Relaxed point defects in Sc2O3 (C2/m)

Each is one defect in a periodic cell, named by the atoms that it adds and removes. Nearby atoms may have rearranged, and its site needn't be the most stable one. Unless it was free, the lattice is the bulk crystal's, which may come from another functional.

One interstitial F atom (FO45Sc30, charge +3), loosely relaxed in r2SCAN:
76
Lattice="5.1627 1.596 7.8505 1.4595 6.3841 -7.8605 -6.6222 7.9802 0.01" pbc="T T T"
Sc 0.859 6.363 -6.455
O -3.938 11.072 -5.575
O -3.81 14.401 -5.643
O 0.574 4.752 -5.244
O 0.545 7.918 -5.183
O -1.864 12.714 -4.86
O -1.858 9.515 -4.848
Sc 2.451 7.953 -4.046
Sc -4.032 12.719 -4.037
Sc -3.913 9.565 -3.929
Sc -1.045 7.942 -3.794
Sc -1.052 11.12 -3.816
O 3.388 6.39 -3.01
O -3.258 7.951 -2.904
O -3.214 11.176 -2.926
O 0.894 11.126 -2.752
O 0.972 4.775 -2.725
O 0.926 7.919 -2.705
O -1.248 6.298 -2.205
O -1.209 9.528 -2.185
O -1.177 12.783 -2.175
Sc 0.878 12.79 -1.615
Sc 0.726 3.19 -1.474
Sc 0.707 6.336 -1.457
Sc 0.763 9.559 -1.53
Sc -2.373 4.747 -1.073
Sc 4.283 6.378 -1.052
Sc -2.297 7.936 -1.06
Sc -2.258 11.161 -1.053
Sc 4.232 9.534 -0.974
O 2.39 3.203 -0.32
O 2.358 6.364 -0.256
O -4.27 7.923 -0.332
O 2.318 9.532 -0.193
O 2.328 12.726 -0.194
O 0.093 1.575 -0.022
O 0.063 4.737 0.002
O -0.001 7.923 -0.031
O 0.008 11.116 -0.041
O 0.066 14.354 -0.046
O -2.342 3.157 0.312
O -2.339 6.337 0.275
O 4.29 7.951 0.33
O -2.36 9.534 0.275
O -2.327 12.77 0.3
Sc -4.343 9.553 0.928
Sc 2.381 4.748 1.082
Sc -4.23 6.382 1.079
Sc 2.356 7.919 1.113
Sc 2.357 11.148 1.128
Sc -0.557 9.491 1.173
Sc -0.544 12.843 1.237
Sc -0.629 6.195 1.341
Sc -0.639 3.118 1.428
O 1.316 3.107 2.207
O 1.224 6.405 2.236
O 1.134 9.558 2.312
F -1.103 7.786 2.513
O -1.338 11.227 2.504
O -0.907 4.709 2.653
O -3.156 9.593 2.87
O 3.27 7.946 3.02
O -1.622 9.968 2.99
O 3.192 4.85 3.068
Sc 1.062 4.792 3.795
Sc 1.209 7.971 3.873
Sc 4.201 6.391 3.996
Sc -2.612 7.863 4.147
Sc 3.882 3.324 4.259
O 1.821 3.165 4.924
O -0.602 8.032 4.981
O 1.598 6.362 5.059
O -0.546 11.224 5.05
O 3.874 1.621 5.701
O 3.891 4.809 5.693
Sc -0.758 9.596 6.308

One interstitial F atom (FO45Sc30, charge +2, atomic moments summing to 0.9 μB), loosely relaxed in r2SCAN:
76
Lattice="5.1627 1.596 7.8505 1.4595 6.3841 -7.8605 -6.6222 7.9802 0.01" pbc="T T T"
Sc 0.805 6.354 -6.444
O -3.905 14.29 -5.672
O -3.906 11.064 -5.593
O 0.542 7.916 -5.186
O -1.878 12.742 -4.875
O -1.822 9.517 -4.849
Sc 2.501 7.915 -4.092
Sc -4.047 12.7 -4.061
Sc -3.863 9.558 -3.908
Sc -1.03 7.919 -3.783
Sc -1.069 11.16 -3.804
O 3.33 6.335 -2.973
O -3.158 7.926 -2.924
O -3.152 11.182 -2.943
O 0.875 11.142 -2.751
O 0.967 4.706 -2.73
O 0.922 7.891 -2.713
O -5.487 9.586 -2.625
O -1.227 6.252 -2.207
O -1.196 9.531 -2.153
O -1.175 12.804 -2.178
Sc 0.863 12.828 -1.658
Sc 0.795 9.535 -1.564
Sc 0.726 6.294 -1.49
Sc 0.695 3.141 -1.44
Sc -2.372 4.738 -1.099
Sc 4.281 6.354 -1.074
Sc -2.275 7.936 -1.037
Sc 4.244 9.535 -1.019
Sc -2.262 11.154 -1.034
O 2.389 3.173 -0.292
O 2.35 6.352 -0.253
O -4.248 7.935 -0.304
O 2.319 9.529 -0.212
O 2.307 12.723 -0.225
O 0.054 14.368 -0.082
O 0.033 1.566 -0.004
O 0.055 4.745 0.011
O -0.02 7.908 -0.046
O -0.002 11.107 0.012
O -2.356 3.162 0.28
O -2.346 6.316 0.261
O 4.275 7.941 0.286
O -2.343 9.544 0.329
O -2.329 12.753 0.312
Sc -4.317 9.539 1.034
Sc 2.341 4.737 1.057
Sc -4.241 6.376 1.069
Sc 2.373 7.919 1.108
Sc 2.361 11.141 1.118
Sc -0.521 9.475 1.173
Sc -0.509 12.857 1.193
Sc -0.642 6.231 1.331
Sc -0.688 3.127 1.447
O 1.238 3.164 2.181
O 1.186 6.454 2.246
O 1.227 9.538 2.271
F -1.179 7.894 2.467
O -0.94 4.755 2.645
O 5.701 6.312 2.591
O -1.2 11.603 2.824
O 3.121 4.816 3.025
O 3.317 7.91 3.005
O -3.505 9.537 3.005
O -1.186 10.258 3.047
Sc 1.018 4.791 3.759
Sc 1.251 7.968 3.868
Sc 4.194 6.308 3.996
Sc 3.745 3.178 4.123
Sc -2.667 7.971 4.071
O 1.731 3.166 4.934
O 1.625 6.348 5.026
O -0.569 8.061 4.951
O 3.881 4.739 5.649
O 3.869 1.618 5.67
Sc -0.761 9.59 6.354

One interstitial F atom (FO90Sc60, charge -1), relaxed in r2SCAN:
151
Lattice="-5.1627 7.9802 -7.8505 -5.1627 -7.9802 -7.8505 -13.2444 0 0.0199" pbc="T T T"
O -12.669 -0.007 -15.42
Sc -14.601 -0.004 -14.629
Sc -11.003 0.001 -14.258
O -15.686 -1.593 -13.509
O -9.064 0 -13.505
O -15.687 1.593 -13.5
O -11.252 -1.593 -13.008
O -17.879 0.008 -13.015
O -11.258 1.597 -13.021
O -20.265 -1.593 -12.725
O -13.646 0.001 -12.744
O -20.267 1.586 -12.707
Sc -15.859 -3.185 -11.886
Sc -9.237 -1.593 -11.879
Sc -15.858 -0.001 -11.887
Sc -9.234 1.594 -11.879
Sc -15.861 3.197 -11.89
Sc -19.491 -3.18 -11.655
Sc -12.869 -1.594 -11.665
Sc -19.493 -0.008 -11.652
Sc -12.864 1.59 -11.679
Sc -19.465 3.149 -11.603
O -15.088 -4.783 -10.834
O -8.453 -3.186 -10.824
O -15.059 -1.593 -10.832
O -8.453 -0.002 -10.822
O -15.088 1.598 -10.835
O -8.502 3.157 -10.763
O -15.073 4.769 -10.808
O -10.855 -4.778 -10.538
O -17.468 -3.186 -10.527
O -10.838 -1.593 -10.517
O -17.469 0.001 -10.528
O -10.855 1.59 -10.536
O -17.461 3.182 -10.513
O -10.846 4.797 -10.532
O -13.028 -3.191 -10.086
O -13.027 0.004 -10.084
O -19.662 -4.774 -10.02
O -19.674 -1.594 -10.037
O -19.663 1.589 -10.019
O -13.024 3.204 -10.049
O -19.662 4.783 -10.005
Sc -11.073 -6.381 -9.301
Sc -17.715 -4.771 -9.265
Sc -11.108 -3.196 -9.291
Sc -17.732 -1.592 -9.279
Sc -11.108 0.011 -9.287
Sc -17.717 1.585 -9.266
Sc -11.074 3.194 -9.299
Sc -17.721 4.792 -9.276
Sc -11.101 6.387 -9.29
Sc -14.142 -4.826 -8.963
Sc -14.142 1.642 -8.964
Sc -7.498 -6.382 -8.908
Sc -7.493 -3.187 -8.92
Sc -14.099 -1.593 -8.918
Sc -7.494 0 -8.919
Sc -7.498 3.198 -8.906
Sc -14.115 4.795 -8.914
Sc -7.477 6.387 -8.948
O -16.04 -1.593 -8.175
O -9.425 -6.397 -8.113
O -16.06 -4.778 -8.097
O -9.43 -3.176 -8.136
O -9.43 -0.011 -8.133
O -16.06 1.594 -8.1
O -9.424 3.211 -8.112
O -16.049 4.784 -8.107
O -9.423 6.388 -8.14
O -5.195 -3.182 -7.873
O -5.196 -0.004 -7.872
O -5.165 -6.374 -7.846
O -11.718 -4.801 -7.832
O -11.828 -1.594 -7.841
O -11.717 1.614 -7.831
O -5.167 3.189 -7.847
O -11.78 4.793 -7.848
O -18.395 6.387 -7.814
O -14.07 -3.306 -7.67
O -14.069 0.121 -7.673
O -14.131 -6.386 -7.571
O -7.519 -4.782 -7.57
O -7.511 -1.594 -7.563
O -7.52 1.596 -7.571
O -14.13 3.201 -7.57
O -7.507 4.802 -7.568
O -14.138 6.387 -7.564
Sc -16.066 -6.371 -6.754
Sc -9.46 -4.783 -6.785
Sc -9.433 -1.594 -6.767
Sc -9.461 1.598 -6.785
Sc -16.065 3.187 -6.755
Sc -9.439 4.8 -6.778
Sc -16.077 6.385 -6.766
Sc -15.96 -3.148 -6.734
Sc -15.959 -0.036 -6.736
Sc -12.459 -6.371 -6.411
Sc -5.838 -4.782 -6.41
Sc -12.474 -3.168 -6.39
Sc -5.828 -1.592 -6.407
Sc -12.476 -0.026 -6.388
Sc -5.837 1.595 -6.413
Sc -12.459 3.182 -6.407
Sc -5.841 4.793 -6.406
Sc -12.468 6.388 -6.401
F -14.608 -1.591 -6.155
O -3.906 -4.796 -5.652
O -10.511 -3.209 -5.673
O -10.514 0.02 -5.671
O -3.906 1.609 -5.654
O -3.901 4.792 -5.655
O -3.9 -1.594 -5.647
O -10.525 3.201 -5.648
O -12.717 -4.775 -5.159
O -6.095 -3.191 -5.169
O -6.097 0.006 -5.17
O -12.717 1.585 -5.159
O -6.096 3.195 -5.171
O -12.715 4.788 -5.164
O -12.539 -1.597 -5.046
O -8.485 -4.789 -4.881
O -8.492 -1.594 -4.867
O -8.487 1.601 -4.88
O -15.102 3.207 -4.86
O -8.481 4.791 -4.894
O -15.179 -3.337 -4.735
O -15.18 0.151 -4.735
Sc -4.056 -3.216 -4.03
Sc -10.673 -1.594 -4.001
Sc -4.057 0.026 -4.033
Sc -10.697 1.599 -4.039
Sc -4.072 3.199 -4.03
Sc -14.378 -1.593 -3.916
Sc -7.701 -3.198 -3.816
Sc -7.704 0.009 -3.813
Sc -14.302 1.645 -3.753
Sc -7.701 3.201 -3.83
O -3.274 -1.593 -2.989
O -9.91 0.024 -2.956
O -3.341 1.635 -2.914
O -5.683 -0.005 -2.683
O -12.296 1.612 -2.662
O -12.266 -1.592 -2.606
O -7.884 -1.594 -2.188
O -14.498 0.012 -2.156
O -7.861 1.591 -2.198
Sc -12.557 0.004 -1.425
Sc -8.953 -0.002 -1.061
O -10.887 0.01 -0.253
O -6.618 0 0.002

One interstitial F atom (FO90Sc60, charge +1), relaxed in r2SCAN:
151
Lattice="-5.1627 7.9802 -7.8505 -5.1627 -7.9802 -7.8505 -13.2444 0 0.0199" pbc="T T T"
O -12.678 -0.002 -15.427
Sc -14.608 -0.002 -14.615
Sc -11.036 -0.012 -14.218
O -15.687 -1.597 -13.495
O -9.074 -0.002 -13.504
O -15.691 1.607 -13.487
O -11.269 -1.599 -12.993
O -17.882 -0.002 -12.997
O -11.263 1.591 -13.002
O -20.278 -1.598 -12.714
O -13.648 -0.004 -12.732
O -20.266 1.594 -12.706
Sc -15.858 -3.192 -11.87
Sc -9.221 -1.599 -11.893
Sc -15.856 -0.003 -11.873
Sc -9.232 1.591 -11.885
Sc -15.876 3.202 -11.872
Sc -12.874 1.59 -11.659
Sc -19.495 -3.19 -11.65
Sc -12.887 -1.601 -11.648
Sc -19.498 -0.006 -11.647
Sc -19.494 3.197 -11.649
O -15.087 -4.793 -10.823
O -8.46 -3.19 -10.812
O -15.073 -1.598 -10.809
O -8.462 -0.005 -10.81
O -15.09 1.598 -10.822
O -8.473 3.19 -10.804
O -14.951 4.7 -10.812
O -10.834 -4.786 -10.53
O -17.47 -3.19 -10.521
O -10.835 -1.6 -10.543
O -17.471 -0.007 -10.523
O -10.831 1.593 -10.529
O -17.471 3.202 -10.509
O -10.859 4.781 -10.52
O -19.668 -4.794 -10.033
O -13.032 -3.197 -10.047
O -19.666 -1.598 -10.025
O -13.029 0 -10.046
O -19.668 1.6 -10.033
O -13.01 3.152 -10.027
O -19.657 4.835 -10.044
Sc -11.082 -6.373 -9.286
Sc -17.731 -4.772 -9.286
Sc -11.075 -3.185 -9.319
Sc -17.721 -1.597 -9.28
Sc -11.069 -0.011 -9.325
Sc -17.729 1.575 -9.29
Sc -11.083 3.179 -9.283
Sc -11.106 6.383 -9.279
Sc -17.78 4.702 -9.179
Sc -7.513 -6.383 -8.925
Sc -14.146 -4.8 -8.939
Sc -7.503 -3.19 -8.925
Sc -14.11 -1.6 -8.902
Sc -7.501 -0.004 -8.924
Sc -14.147 1.602 -8.938
Sc -7.513 3.189 -8.924
Sc -14.09 4.775 -8.883
Sc -7.5 6.383 -8.912
O -9.43 -6.382 -8.1
O -16.074 -4.814 -8.122
O -9.434 -3.189 -8.107
O -16.048 -1.596 -8.12
O -9.433 -0.007 -8.105
O -16.075 1.619 -8.119
O -9.429 3.189 -8.103
O -16.046 4.77 -8.106
O -9.435 6.385 -8.121
O -5.194 -6.39 -7.854
O -11.789 -1.598 -7.862
O -5.199 3.196 -7.859
O -11.799 -7.976 -7.84
O -11.756 -4.772 -7.824
O -18.389 -3.195 -7.83
O -18.396 0.002 -7.833
O -11.748 1.577 -7.82
O -11.794 4.783 -7.836
O -5.17 6.382 -7.821
O -14.124 -6.37 -7.556
O -7.515 -4.786 -7.588
O -14.15 -3.235 -7.595
O -7.509 -1.598 -7.57
O -14.148 0.038 -7.594
O -7.518 1.593 -7.587
O -14.122 3.175 -7.556
O -7.517 4.789 -7.576
O -14.137 6.383 -7.55
Sc -9.434 -4.789 -6.762
Sc -16.096 -3.208 -6.793
Sc -9.445 -1.599 -6.771
Sc -16.09 0.012 -6.789
Sc -9.437 1.596 -6.765
Sc -9.448 4.788 -6.765
Sc -16.079 6.382 -6.772
Sc -16.055 -6.384 -6.746
Sc -16.051 3.191 -6.744
Sc -12.43 -3.274 -6.498
Sc -12.427 0.075 -6.499
Sc -12.468 -6.401 -6.382
Sc -5.863 -4.801 -6.401
Sc -5.838 -1.595 -6.408
Sc -5.859 1.609 -6.409
Sc -12.468 3.204 -6.379
Sc -5.875 4.796 -6.37
Sc -12.469 6.386 -6.385
O -3.924 -4.822 -5.666
F -13.33 -1.598 -5.663
O -3.895 -1.595 -5.67
O -3.923 1.629 -5.666
O -3.911 4.784 -5.655
O -10.558 -3.132 -5.613
O -10.558 -0.07 -5.612
O -10.528 3.181 -5.638
O -12.732 -4.768 -5.169
O -6.066 -3.197 -5.163
O -6.07 0.009 -5.167
O -12.73 1.572 -5.169
O -6.105 3.193 -5.156
O -12.717 4.791 -5.147
O -8.456 -4.789 -4.9
O -15.208 -3.257 -4.864
O -8.424 -1.598 -4.86
O -15.207 0.065 -4.862
O -8.466 1.593 -4.896
O -15.1 3.192 -4.858
O -8.485 4.788 -4.883
Sc -4.109 -3.223 -4.057
Sc -4.11 0.032 -4.057
Sc -10.706 1.584 -4.024
Sc -4.072 3.198 -4.033
Sc -14.606 -1.597 -3.868
Sc -10.363 -1.598 -3.929
Sc -7.654 -3.231 -3.785
Sc -7.655 0.035 -3.786
Sc -14.328 1.591 -3.798
Sc -7.711 3.195 -3.812
O -12.458 -1.595 -3.647
O -3.326 -1.595 -2.991
O -9.788 0.083 -2.96
O -3.317 1.599 -2.951
O -5.697 0.003 -2.672
O -12.306 1.582 -2.657
O -11.838 -1.599 -2.315
O -7.883 -1.598 -2.176
O -14.494 -0.045 -2.192
O -7.847 1.632 -2.18
Sc -12.616 0.083 -1.328
Sc -8.927 0.011 -1.033
O -10.883 0.015 -0.254
